Relaxed structures: amorphous B40Mo38W12Ti10

A learned potential made each cell by melting and quenching, and DFT then relaxed it at 0 K.

A cell of the glass, with its volume free (40 B, 38 Mo, 10 Ti and 12 W atoms), relaxed in r2SCAN:
100
Lattice="10.6693 0 0 0 10.6693 0 0 0 10.6693" pbc="T T T"
Mo 7.921 0.356 0.149
Mo 10.611 9.531 0.081
Mo 8.909 3.009 0.254
B 2.925 1.082 0.578
B 2.534 5.583 0.66
Mo 3.822 7.444 0.837
B 7.454 4.831 0.912
B 1.717 10.541 0.931
Mo 4.972 4.807 1.011
B 2.042 8.858 1.141
B 5.904 7.308 1.417
Mo 7.97 8.513 1.501
B 10.618 3.151 1.731
Ti 6.841 2.843 1.81
Mo 0.937 7.02 1.869
W 3.699 10.193 2.025
Mo 9.634 0.855 2.091
Mo 9.408 5.045 2.104
B 9.99 8.754 2.143
Mo 1.54 1.601 2.228
W 1.811 4.408 2.331
W 4.163 2.228 2.359
Ti 6.49 0.266 2.493
B 9.002 2.903 2.632
Mo 6.871 5.924 2.848
B 2.774 8.178 2.813
Mo 5.574 8.671 3.075
Mo 1.011 9.627 3.17
B 5.457 4.121 3.286
Ti 4.056 6.292 3.398
B 2.492 2.927 3.706
B 0.425 5.521 3.676
B 3.822 3.944 3.821
Mo 8.7 9.821 3.804
Mo 9.516 7.304 3.885
Mo 0.049 3.084 4.034
B 4.698 0.202 4.072
Mo 7.755 3.858 4.277
Ti 2.49 1.038 4.64
B 10.667 0.435 4.722
Ti 8.49 1.516 4.711
Mo 5.66 2.182 4.72
Ti 1.381 7.339 4.748
B 7.866 5.863 4.893
Ti 3.66 8.902 4.924
B 10.406 9.195 5.089
Ti 2.142 4.52 5.264
W 6.443 7.441 5.39
Mo 6.58 10.012 5.37
Ti 5.168 4.82 5.593
Mo 10.008 5.19 5.631
B 3.241 6.37 5.581
B 8.591 8.589 5.689
B 8.559 6.874 6.081
B 7.253 2.849 6.243
B 8.981 3.332 6.255
B 4.53 7.109 6.281
Mo 1.419 9.959 6.316
Mo 0.345 2.25 6.442
W 4.383 0.568 6.534
B 7.015 1.145 6.497
Mo 9.276 10.487 6.642
B 2.269 1.203 6.922
B 3.479 5.397 7.039
Mo 10.508 7.887 6.957
W 7.412 4.933 7.062
Ti 2.639 7.679 7.457
Mo 2.993 3.15 7.561
Mo 1.077 5.506 7.62
B 9.237 6.263 7.569
W 4.939 8.946 7.554
Mo 7.74 8.144 7.819
W 5.702 2.404 7.876
B 4.883 4.475 7.92
Mo 8.561 2.017 8.159
Mo 5.498 6.589 8.341
W 9.627 4.298 8.438
Mo 6.926 10.586 8.413
Mo 0.697 0.731 8.591
B 1.059 9.183 8.579
B 4.763 0.147 8.83
B 1.16 3.397 8.764
B 9.232 10.477 9.042
Mo 3.266 5.501 9.281
B 4.428 3.471 9.438
B 3.927 7.874 9.354
Mo 6.666 4.182 9.608
W 9.653 7.086 9.579
B 10.624 2.577 9.661
B 7.058 2.07 9.85
Mo 2.922 9.873 9.755
B 8.275 8.981 9.907
W 1.575 7.397 9.972
B 9.93 1.093 10.222
B 8.796 5.19 10.446
Mo 7.175 6.743 10.435
W 5.663 9.157 10.417
Mo 5.06 1.435 10.556
Mo 2.602 3.164 10.632
Mo 0.456 4.833 10.563

A cell of the glass, with its volume free (40 B, 38 Mo, 10 Ti and 12 W atoms), relaxed in r2SCAN:
100
Lattice="10.6394 0 0 0 10.6394 0 0 0 10.6394" pbc="T T T"
Mo 4.328 4.476 0.04
B 8.28 2.474 0.232
B 6.489 10.452 0.196
B 7.568 6.113 0.297
B 3.5 6.825 0.361
B 4.164 8.459 0.475
Mo 10.195 8.853 0.845
W 6.835 4.147 0.974
W 1.213 6.472 1.038
B 2.936 1.043 1.159
B 10.622 4.593 1.175
Mo 5.813 6.909 1.285
W 2.225 9.526 1.295
Mo 2.072 3.619 1.484
Mo 7.507 9.165 1.592
B 3.256 5.684 1.685
W 0.504 0.8 1.841
W 4.698 2.307 1.93
Mo 8.915 6.627 1.857
Mo 7.366 1.205 2.039
Ti 4.907 10.169 2.022
Mo 9.082 3.396 2.294
B 9.177 10.344 2.516
W 3.574 7.737 2.67
Mo 4.749 4.613 3.026
B 5.823 8.404 3.047
B 9.446 1.346 3.117
B 6.668 3.063 3.134
B 7.27 7.456 3.118
B 9.093 8.695 3.08
Ti 0.622 8.007 3.206
W 10.551 5.249 3.445
Mo 2.731 0.971 3.542
B 2.797 3.248 3.516
Mo 7.487 5.134 3.644
Mo 2.375 5.479 3.88
B 4.229 2.658 4.051
Mo 0.524 2.707 4.17
W 5.546 1.029 4.357
Mo 7.286 9.614 4.372
Ti 5.538 6.785 4.525
B 2.603 7.5 4.616
Ti 8.133 2.062 4.742
Ti 10.124 10.553 4.667
Mo 8.776 7.268 4.823
Mo 4.52 9.214 4.788
W 1.977 9.489 5.128
Mo 5.867 3.42 5.394
B 0.985 4.705 5.525
B 3.411 0.549 5.709
Mo 0.512 7.04 5.709
Ti 2.999 3.365 5.801
Ti 9.384 4.437 5.811
B 4.494 5.312 5.798
B 10.096 2.073 5.967
B 5.748 10.307 6.233
B 6.649 1.142 6.374
Mo 7.05 5.501 6.37
B 0.754 3.188 6.491
B 9.153 8.867 6.456
B 0.193 9.567 6.495
Mo 3.009 6.846 6.736
Mo 6.744 8.316 6.789
Mo 1.321 0.994 6.862
Mo 8.923 0.443 7.034
B 5.235 6.586 6.965
B 1.587 8.777 7.274
Mo 4.556 1.516 7.399
Mo 3.741 9.588 7.415
Mo 7.108 2.918 7.605
Mo 0.441 5.102 7.749
Mo 9.114 6.889 7.718
Mo 4.534 4.58 7.85
B 8.553 4.705 8.019
B 0.953 7.294 8.019
W 9.781 2.791 8.096
B 8.324 9.152 8.076
Ti 6.428 10.391 8.447
Mo 10.425 9.274 8.636
Ti 2.142 3.184 8.795
B 10.534 0.878 8.852
Ti 6.7 5.775 8.955
Mo 4.72 7.553 9.067
B 4.417 2.806 9.17
Mo 2.38 5.856 9.237
Mo 2.06 0.701 9.405
B 5.986 3.79 9.358
B 7.776 3.651 9.54
B 0.023 7.156 9.622
W 2.193 8.467 9.568
Mo 7.932 7.999 9.881
Mo 8.618 0.33 10.06
W 9.359 5.253 10.078
Mo 4.291 10.466 10.101
Mo 6.137 1.846 10.209
B 0.85 4.49 10.263
B 0.23 0.043 10.381
B 3.555 2.224 10.583
Mo 10.515 2.419 10.636
B 5.845 8.855 10.63

A cell of the glass, with its volume free (40 B, 38 Mo, 10 Ti and 12 W atoms), relaxed in r2SCAN:
100
Lattice="10.6337 0 0 0 10.6337 0 0 0 10.6337" pbc="T T T"
Ti 1.843 4.686 0.087
Mo 3.422 9.855 0.066
Ti 7.189 2.681 0.22
Mo 7.152 5.766 0.208
B 5.077 6.719 0.18
B 3.395 2.827 0.301
B 10.044 0.826 0.593
W 8.927 7.635 0.709
B 3.493 6.124 0.911
W 1.438 7.759 0.924
B 3.965 7.836 0.924
W 10.525 2.979 1.119
B 4.949 2.578 1.213
Mo 6.249 8.465 1.18
B 8.498 4.165 1.494
B 1.626 10.078 1.596
Mo 5.698 0.519 1.847
B 0.588 0.955 1.936
W 10.331 5.544 1.892
Ti 2.838 1.414 2.01
Mo 9.88 9.731 1.996
Mo 3.668 4.195 2.127
Ti 8.546 1.592 2.321
B 1.477 4.243 2.321
B 7.596 10.081 2.535
Mo 6.546 3.627 2.581
W 5.059 6.528 2.572
Mo 3.626 9.135 2.685
Mo 7.699 6.231 2.848
B 1.531 8.681 2.848
B 8.19 8.426 2.863
Mo 2.297 6.38 3.019
B 0.922 2.055 3.273
B 8.865 4.102 3.291
B 2.294 3.129 3.462
W 10.355 7.683 3.498
Mo 4.484 2.259 3.715
B 5.087 4.729 3.876
B 9.523 5.71 4.05
Mo 6.219 8.746 4.01
W 1 10.475 3.991
Mo 6.845 0.962 4.323
B 7.853 2.927 4.251
Mo 0.505 4.211 4.329
B 4.205 7.734 4.428
Ti 9.75 1.887 4.736
Mo 8.894 9.974 4.651
W 4.131 10.589 4.887
W 2.087 8.193 5.008
Mo 3.331 4.295 5.135
B 1.755 5.903 5.076
Mo 8.334 7.503 5.186
Mo 1.876 1.928 5.413
W 5.707 6.262 5.442
Mo 5.995 3.442 5.454
Mo 8.367 4.66 5.58
B 10.572 8.724 5.575
B 6.255 10.03 5.782
B 7.885 2.379 6.001
B 2.192 10.282 5.951
B 3.991 2.305 6.111
Mo 10.576 6.405 6.137
B 1.417 4.625 6.344
Mo 4.43 8.694 6.693
Mo 3.145 6.272 6.796
B 9.426 8.917 6.868
Ti 0.153 0.184 6.98
B 6.63 5.017 7.015
B 7.698 6.346 7.05
Mo 8.279 0.502 7.125
Ti 5.794 1.139 7.092
Mo 10.226 3.348 7.089
Mo 7.128 8.622 7.294
Ti 4.847 3.996 7.629
Mo 1.355 8.502 7.588
Mo 3.146 0.653 7.702
B 9.07 5.255 7.721
Mo 2.46 3.323 7.954
Mo 7.446 3.276 8.142
B 0.858 1.914 8.235
Mo 0.905 5.589 8.405
Mo 5.841 6.537 8.512
B 3.368 9.247 8.568
Mo 9.151 7.298 8.654
B 3.205 5.204 8.756
B 1.894 10.14 8.983
B 7.107 1.193 9.062
Mo 5.56 9.754 9.176
Mo 9.491 1.684 9.28
B 0.534 3.274 9.377
B 0.808 7.521 9.449
Mo 3.27 7.223 9.482
W 4.932 1.784 9.681
B 7.255 8.094 9.714
Mo 9.354 4.592 9.92
Mo 0.159 9.622 10.062
Ti 1.65 1.412 10.215
W 4.74 4.498 10.301
B 0.01 6.357 10.409
Ti 7.987 10.296 10.609

A cell of the glass, with its volume free (40 B, 38 Mo, 10 Ti and 12 W atoms), relaxed in r2SCAN:
100
Lattice="10.6179 0 0 0 10.6179 0 0 0 10.6179" pbc="T T T"
B 9.584 8.846 0.128
Mo 9.541 3.066 0.194
Mo 8.4 6.947 0.235
W 3.797 9.792 0.338
W 1.011 9.768 0.539
Mo 4.047 2.071 0.551
Mo 6.835 2.507 0.63
B 9.724 5.243 0.647
Ti 9.11 0.481 0.731
B 6.316 5.984 0.846
B 7.657 9.062 0.757
B 2.544 3.853 0.945
Mo 1.216 1.934 1.029
Mo 0.492 7.111 1.064
B 5.653 9.179 1.565
Mo 4.491 7.241 1.813
B 2.537 8.505 1.823
W 7.929 4.727 2.007
B 8.453 2.488 2.146
Mo 0.385 4.328 2.238
Mo 5.251 4.565 2.237
B 10.074 2.13 2.333
B 9.385 6.408 2.292
Mo 2.493 5.764 2.364
Mo 9.426 8.937 2.384
B 0.132 0.411 2.463
Ti 4.98 0.831 2.465
Mo 7.111 7.343 2.532
B 4.078 9.287 2.607
Ti 2.434 0.194 2.738
B 1.05 8.784 2.695
Mo 7.196 10.243 2.695
Mo 2.988 3.029 2.975
Ti 6.566 2.675 3.472
Mo 8.842 1.018 3.827
B 4.997 6.26 3.786
B 8.656 6.116 3.889
Mo 0.199 6.96 3.938
W 0.852 2.048 4.116
Mo 2.72 8.306 4.175
B 4.06 10.189 4.188
Mo 9.36 3.966 4.444
B 1.324 4.501 4.424
W 5.534 8.397 4.357
Mo 0.379 9.9 4.573
B 5.699 0.038 4.746
Mo 4.332 4.271 4.727
B 2.156 6.132 4.698
Mo 6.823 5.727 5.033
Ti 8.218 8.57 5.049
B 2.547 10.518 5.026
W 4.07 1.621 5.219
B 7.845 2.516 5.242
B 2.334 3.198 5.315
B 6.257 3.394 5.539
B 10.187 8.104 5.679
B 2.465 4.921 5.899
W 4.058 6.656 5.93
B 6.447 9.638 6.076
Mo 9.426 6.145 6.296
B 1.807 9.605 6.308
Ti 9.56 1.532 6.39
W 6.467 1.258 6.459
Mo 4.176 9.598 6.513
Mo 1.413 7.426 6.579
Mo 1.749 1.227 6.668
Ti 0.548 3.839 6.84
B 2.963 3.46 6.896
Mo 7.954 3.713 7.048
B 7.901 10.097 6.956
W 10.133 9.693 7.197
Ti 5.182 4.554 7.269
B 7.435 5.861 7.287
W 6.129 7.693 7.371
B 0.442 5.863 7.871
B 3.587 7.729 7.874
B 6.213 10.126 8.003
Mo 2.628 5.519 8.101
B 9.554 2.914 8.446
Mo 4.116 0.72 8.51
B 8.067 7 8.498
B 4.664 6.45 8.637
Ti 2.048 9.557 8.576
Mo 8.226 1.108 8.7
B 4.383 9.048 8.843
Mo 5.887 2.51 8.855
W 9.3 5.136 8.948
Mo 0.454 1.321 9.026
W 10.614 7.695 9.052
Mo 8.006 9.106 9.098
Ti 2.704 2.997 9.196
B 7.932 3.324 9.3
Mo 6.64 5.249 9.344
B 10.081 10.002 9.442
B 2.413 0.754 10.099
Mo 2.874 7.411 10.087
Mo 1.191 5.004 10.208
Mo 5.824 7.817 10.265
Mo 6.269 0.106 10.478
Mo 4.235 5.068 10.462

A cell of the glass, with its volume free (40 B, 38 Mo, 10 Ti and 12 W atoms), relaxed in r2SCAN:
100
Lattice="10.6179 0 0 0 10.6179 0 0 0 10.6179" pbc="T T T"
B 0.027 1.696 0.066
W 3.233 9.005 0.085
Mo 1.938 2.543 0.338
Mo 0.851 5.285 0.382
Mo 5.628 7.584 0.38
B 3.198 4.461 0.705
Mo 8.165 9.213 0.693
B 9.292 5.199 0.834
B 1.778 7.355 0.753
Mo 5.417 5.128 0.894
Mo 6.025 0.097 1.065
Ti 10.155 7.693 1.101
B 7.152 2.194 1.232
Ti 4.664 2.606 1.246
Mo 9.795 3.014 1.542
Mo 0.178 0.202 1.578
W 3.015 0.417 1.714
Mo 7.876 6.514 1.843
Mo 3.354 6.486 2.099
B 6.618 8.368 2.058
B 1.068 6.575 2.202
B 1.624 2.024 2.472
Mo 7.316 3.924 2.597
B 9.368 9.471 2.59
Mo 1.801 8.702 2.748
Ti 4.656 9.071 2.692
B 4.818 0.855 2.799
W 2.044 4.277 2.825
B 6.244 1.879 2.877
Mo 8.399 1.072 2.977
Ti 10.074 5.171 3.02
Mo 5.697 6.513 3.271
B 1.563 0.502 3.469
Ti 4.807 4.028 3.628
B 1.615 6.475 3.769
Mo 10.163 7.631 3.822
Mo 7.667 8.907 3.8
B 8.954 3.226 3.921
B 3.729 7.72 4.093
Mo 3.396 1.846 4.251
Mo 0.507 2.612 4.288
Mo 10.303 10.28 4.444
Mo 5.957 0.163 4.532
Mo 3.099 9.783 4.704
W 7.962 5.803 4.776
B 9.171 1.823 4.974
B 2.467 3.817 5.03
Ti 3.42 5.816 5.044
B 1.942 7.685 5.037
B 1.562 0.738 5.245
Ti 6.938 2.749 5.153
B 5.677 5.301 5.459
Ti 5.818 7.741 5.524
Ti 0.432 5.845 5.636
B 4.895 1.51 5.925
B 3.569 7.886 5.875
B 1.994 2.388 5.978
W 8.353 0.221 6.192
Mo 9.251 3.779 6.222
Mo 8.607 7.901 6.302
W 4.399 3.592 6.532
B 0.792 3.545 6.585
Ti 0.934 9.264 6.641
B 6.251 0.753 6.671
B 2.228 4.638 6.663
B 6.706 9.506 6.703
W 0.091 1.349 6.828
Mo 2.975 0.714 7.003
B 9.255 5.872 7.137
Mo 2.155 7 7.323
Mo 6.992 5.328 7.384
Mo 4.586 9.373 7.389
Mo 4.69 6.352 7.498
B 10.316 7.287 7.625
B 5.032 1.642 7.76
W 7.274 2.634 8.01
B 8.95 1.024 8.217
Mo 2.234 2.786 8.234
B 3.082 4.893 8.16
B 8.845 4.514 8.325
Mo 0.63 5.193 8.31
W 6.772 7.996 8.547
W 9.224 9.375 8.504
B 2.501 9.591 8.529
W 6.749 0.141 8.758
Mo 10.117 2.881 8.999
B 4.509 7.939 9.058
Mo 4.892 3.808 9.221
Mo 1 0.326 9.255
Mo 8.829 6.486 9.429
Mo 0.908 8.003 9.421
B 6.333 5.851 9.526
Mo 4.033 0.803 9.613
B 2.441 4.326 9.717
B 5.242 9.406 9.68
W 3.283 6.312 9.938
B 6.283 1.952 10.223
Mo 7.667 4.03 10.328
Mo 8.575 1.127 10.442
B 10.182 9.695 10.406

A cell of the glass, with its volume free (40 B, 38 Mo, 10 Ti and 12 W atoms), relaxed in r2SCAN:
100
Lattice="10.6564 0 0 0 10.6564 0 0 0 10.6564" pbc="T T T"
W 7.095 3.764 0.026
B 8.974 1.71 0.344
W 0.627 1.935 0.333
Ti 3.592 8.363 0.31
Mo 2.651 3.971 0.494
Mo 4.982 5.286 0.451
B 5.751 7.449 0.711
Mo 10.581 7.72 0.777
B 0.52 5.261 1.12
Mo 1.374 9.786 1.051
B 4.636 0.131 1.314
W 5.095 2.45 1.438
B 8.288 9.7 1.413
Ti 9.358 3.637 1.518
W 7.311 1.114 1.582
Mo 7.412 5.984 1.738
W 2.612 1.371 2.038
Mo 2.115 6.674 2.051
Mo 10.002 0.627 2.175
W 6.094 9.116 2.152
B 7.134 3.5 2.349
B 3.502 5.027 2.406
B 3.521 3.4 2.68
Mo 4.715 6.869 2.69
Mo 8.82 7.916 2.692
B 5.368 0.581 2.954
Ti 1.297 3.828 3.031
Mo 3.48 9.565 2.998
Mo 10.115 5.717 3.062
B 1.289 10.585 3.172
W 5.481 4.504 3.486
Mo 0.665 8.459 3.454
B 1.104 1.573 3.774
Mo 7.823 10.341 3.758
Mo 9.23 2.534 3.981
W 6.616 2.161 4.14
Mo 3.893 1.969 4.262
B 5.244 8.238 4.261
B 1.459 6.397 4.404
Ti 7.279 7.175 4.595
B 9.185 8.798 4.744
Mo 10.326 0.07 4.875
B 5.035 6.492 4.965
B 9.747 4.597 5.14
Mo 3.253 4.885 5.069
Mo 3.153 7.935 5.068
Ti 5.171 10.31 5.187
Mo 2.317 10.579 5.17
B 0.882 5.074 5.4
B 5.093 3.33 5.456
B 8.13 1.133 5.563
Mo 0.941 2.777 5.639
W 9.983 6.887 5.553
B 0.976 8.569 5.573
B 8.365 5.444 6.046
B 9.767 1.673 6.073
Mo 7.762 9.546 6.365
Mo 8.421 3.29 6.514
B 4.158 6.384 6.544
Mo 5.619 8.065 6.53
Ti 6.042 4.958 6.682
Mo 6.163 1.784 6.826
B 1.889 4.405 6.842
Ti 3.453 2.454 6.933
B 1.893 9.085 6.864
Ti 1.796 6.758 6.954
Mo 10.193 8.936 7.218
Ti 1.192 0.525 7.414
Mo 10.329 4.846 7.442
B 10.359 2.388 7.524
B 5.931 10.261 7.666
Mo 8.754 0.753 7.8
W 8.04 6.952 7.858
Mo 3.768 9.289 7.903
B 10.422 6.916 8.137
Mo 3.494 5.035 8.258
B 4.811 0.738 8.381
B 6.991 3.27 8.353
B 6.728 8.812 8.418
B 7.85 4.77 8.538
B 8.422 9.188 8.593
Mo 1.466 3.161 8.701
B 10.621 1.365 8.97
Mo 5.27 7.082 9.038
B 3.022 7.326 8.964
W 1.315 8.786 9.09
W 4.815 3.019 9.173
Mo 9.249 3.088 9.311
B 9.682 8.046 9.292
Mo 6.866 1.267 9.549
B 1.134 0.265 9.693
Mo 1.263 6.082 9.743
B 7.002 5.915 9.883
Mo 3.335 0.911 10.064
Ti 9.256 5.709 10.149
Mo 5.564 9.82 10.109
B 3.33 6.169 10.199
Mo 9.627 10.256 10.186
B 0.326 4.131 10.459
Mo 7.728 8.082 10.511
